Relaxed point defects in SSe5 (P1)

Each is one defect in a periodic cell, named by the atoms that it adds and removes. Nearby atoms may have rearranged, and its site needn't be the most stable one. Unless it was free, the lattice is the bulk crystal's, which may come from another functional.

S in place of one Se atom (S9Se39, charge -3, atomic moments summing to 0.7 μB), loosely relaxed in r2SCAN+rVV10:
48
Lattice="9.5872 4.47 -3.9436 -1.0446 -11.9115 -0.0865 0.8995 1.3427 -11.9717" pbc="T T T"
Se 7.163 -2.096 -14.573
Se 9.496 -2.615 -13.341
Se 7.204 3.086 -13.196
Se 5.639 -5.386 -12.641
Se 2.769 0.434 -12.576
Se 9.404 0.377 -12.568
S 9.198 2.679 -12.351
S 1.435 -9.26 -12.329
S 5.401 -3.221 -12.274
Se 2.081 -5.936 -11.801
Se 8.868 -5.978 -11.666
Se 5.918 0.03 -11.626
Se 1.911 -3.601 -11.502
Se 8.762 -3.602 -11.362
Se 5.735 2.405 -11.39
Se 4.243 -6.394 -10.942
Se 1.424 -0.431 -10.834
Se 8.073 -0.283 -10.734
Se 7.012 -7.154 -9.083
S 4.261 -1.433 -9.009
Se 4.133 2.066 -8.867
S 2.869 -7.791 -8.654
Se 6.513 -3.94 -8.543
S 6.133 -1.722 -8.26
Se 3.031 -4.468 -7.695
Se 6.487 1.64 -7.66
Se 2.832 -2.034 -7.397
Se 5.662 -8.06 -7.271
Se 5.189 -4.761 -6.777
Se 2.418 0.859 -6.802
Se 1.381 -5.793 -5.223
Se 8.115 -5.703 -5.141
Se 5.183 0.167 -4.995
Se 3.613 -8.449 -4.661
Se 0.618 -2.482 -4.626
Se 7.454 -2.495 -4.455
S 3.381 -6.231 -4.381
S 0.453 -0.295 -4.272
S 7.189 -0.299 -4.166
Se 0.091 -8.872 -3.74
Se 3.866 -3.018 -3.731
Se 7.962 3.047 -3.71
Se 6.661 -6.509 -3.435
Se -0.048 -6.407 -3.436
Se 3.719 -0.698 -3.335
Se 2.259 -9.238 -2.892
Se -0.089 -3.536 -2.656
Se 2.379 -4.044 -1.356

S in place of one Se atom (S9Se39, charge -5, atomic moments summing to 0.7 μB), relaxed in r2SCAN+rVV10:
48
Lattice="9.5872 4.47 -3.9436 -1.0446 -11.9115 -0.0865 0.8995 1.3427 -11.9717" pbc="T T T"
Se 7.122 3.148 -13.218
Se 3.223 -3.113 -12.988
Se 9.386 0.488 -12.59
Se 5.587 -5.622 -12.486
Se 2.649 0.41 -12.51
S 1.407 -9.328 -12.358
S 9.183 2.676 -12.296
S 5.257 -3.405 -12.148
Se 1.819 -6.291 -11.685
Se 8.68 -5.865 -11.672
Se 5.814 0.01 -11.71
Se 1.667 -3.932 -11.419
Se 8.482 -3.513 -11.443
Se 5.786 2.42 -11.361
Se 8.017 -0.431 -10.877
Se 1.519 -0.555 -10.656
Se 4.799 -6.581 -10.508
Se 0.558 -7.145 -9.416
Se 3.793 -1.068 -9.362
Se 7.066 -7.145 -9.307
Se 6.769 -3.888 -8.48
Se 3.644 1.973 -8.54
S 2.412 -7.674 -8.338
S 6.553 -1.799 -8.191
Se 3.114 -4.398 -7.825
Se 7.002 1.553 -7.736
Se 5.777 -7.983 -7.482
Se 2.828 -2.108 -7.48
Se 9.164 1.206 -6.821
Se 5.529 -4.949 -6.686
Se 2.315 1.177 -6.739
Se 1.341 -5.711 -5.203
Se 7.848 -5.666 -5.236
Se 5.16 0.273 -5.225
Se 3.54 -8.437 -4.655
Se 7.265 -2.448 -4.719
Se 0.955 -2.313 -4.545
S 7.225 -0.245 -4.475
S 3.372 -6.213 -4.436
S 0.759 -0.159 -4.175
Se -0.124 -8.805 -3.681
Se 7.823 2.978 -3.724
Se 4.011 -2.837 -3.582
Se 6.594 -6.612 -3.476
Se 0.07 -6.548 -3.33
Se 3.922 -0.413 -3.349
S 6.145 -3.165 -2.953
Se 2.535 -9.378 -2.758
